Relaxed surfaces of Ca4Ta6O19 (I23)

Miller indices refer to the conventional cell with roughly a = 9.3 Å. A slab's termination, or an adsorbate's site, needn't be the most stable one. Unless it was free, the lattice is the bulk crystal's, which may come from another functional.

A (301) slab (16 Ca, 76 O and 24 Ta atoms), relaxed in r2SCAN with the first 45 atoms held:
116
Lattice="9.2568 0 0 4.6284 14.6363 0 0 0 27.3006" pbc="T T F"
Ca 5.931 10.885 11.464
Ta 3.082 7.318 11.648
Ta 6.175 7.318 11.648
Ta 9.257 12.198 11.645
Ta 9.257 2.438 11.652
Ca 5.931 3.751 11.833
O 7.281 8.901 11.942
O 4.628 8.529 12.052
Ta 9.257 8.785 12.137
O 9.034 14.087 12.224
O 9.479 4.297 12.322
Ca 12.582 13.357 12.288
O 11.232 8.761 12.364
O 1.595 1.877 12.631
O 7.662 2.299 12.772
O 9.257 6.914 12.859
O 4.628 11.709 13.112
O 7.98 11.709 13.112
O 10.533 11.709 13.112
O 4.628 1.867 13.365
O 3.034 6.483 13.452
O 6.223 6.904 13.593
O 6.604 0.021 13.86
O 4.851 4.485 13.902
Ca 3.325 10.061 13.936
O 9.034 9.331 14
Ta 9.257 14.633 14.087
O 9.257 0.253 14.172
O 7.281 14.517 14.282
Ca 10.56 5.03 14.391
Ta 1.546 1.464 14.576
Ta 7.71 1.464 14.576
Ta 4.628 6.344 14.572
Ta 9.257 11.22 14.579
Ca 5.931 12.533 14.76
O 2.653 3.047 14.869
O 9.257 2.675 14.979
Ta 4.628 2.931 15.065
Ca 7.954 7.503 15.215
O 4.406 8.233 15.151
O 9.479 13.079 15.249
O 6.604 2.906 15.291
O 10.851 10.659 15.559
O 7.662 11.081 15.699
O 4.628 1.06 15.787
O 7.86 3.465 7.52
O 4.538 9.513 7.504
O 4.624 13.237 7.482
O 1.667 4.041 7.686
O 6.595 11.534 7.658
O 11.871 11.575 7.858
O 4.274 6.354 8.011
Ta 4.604 11.422 7.995
O 9.539 1.496 8.054
O 9.212 13.887 8.087
Ta 9.4 3.513 8.519
O 9.348 11.461 8.519
Ta 7.759 12.629 8.606
Ta 10.801 12.948 8.635
O 11.906 14.479 8.636
Ca 6.426 2.281 8.709
Ta 4.54 7.985 8.678
Ta 4.741 14.604 8.919
O 6.645 14.143 9.012
Ca 10.266 9.394 9.114
Ca 3.225 4.583 9.239
O 9.117 5.237 9.388
O 6.071 8.099 9.719
O 3.012 8.327 9.744
O 4.648 11.614 9.778
O 4.702 2.945 10.103
O 1.334 2.818 10.206
O 8.007 2.828 10.207
O 9.338 7.778 10.443
O 7.662 12.203 10.457
O 10.822 12.787 10.516
O 9.088 0.289 10.786
O 2.003 5.929 10.883
O 4.629 6.203 11.048
O 9.529 10.373 11.001
Ta 9.258 5.834 11.132
Ca 3.273 1.568 11.16
O 7.268 5.785 11.276
O 3.305 5.766 15.918
O 5.894 5.916 15.992
O 9.297 5.828 16.077
O 4.413 10.797 16.114
O 7.789 0.634 16.328
O 1.579 1.092 16.467
O 5.212 13.261 16.655
O 9.056 9.118 16.81
O 4.462 3.416 16.885
Ca 7.901 4.021 16.968
Ta 4.511 8.859 17.119
O 6.492 8.886 17.162
Ta 10.614 10.169 17.389
Ta 7.571 10.375 17.443
Ca 10.805 14.024 17.354
Ca 11.04 6.339 17.47
O 11.686 8.676 17.517
Ta 4.747 5.249 17.666
O 11.615 11.754 17.744
Ta 4.384 11.972 17.748
Ta 0.197 0.555 17.793
Ca 3.362 1.587 17.902
O 4.584 7.248 17.967
O 8.867 2.222 18.18
O 6.451 11.635 18.317
O 6.282 4.745 18.484
O 4.418 10.131 18.55
O 9.117 10.906 18.513
O 13.056 13.631 18.635
O 9.125 14.495 18.566
O 3.193 5.056 18.654
O 1.632 0.349 18.995
Ca 7.651 13.336 19.412
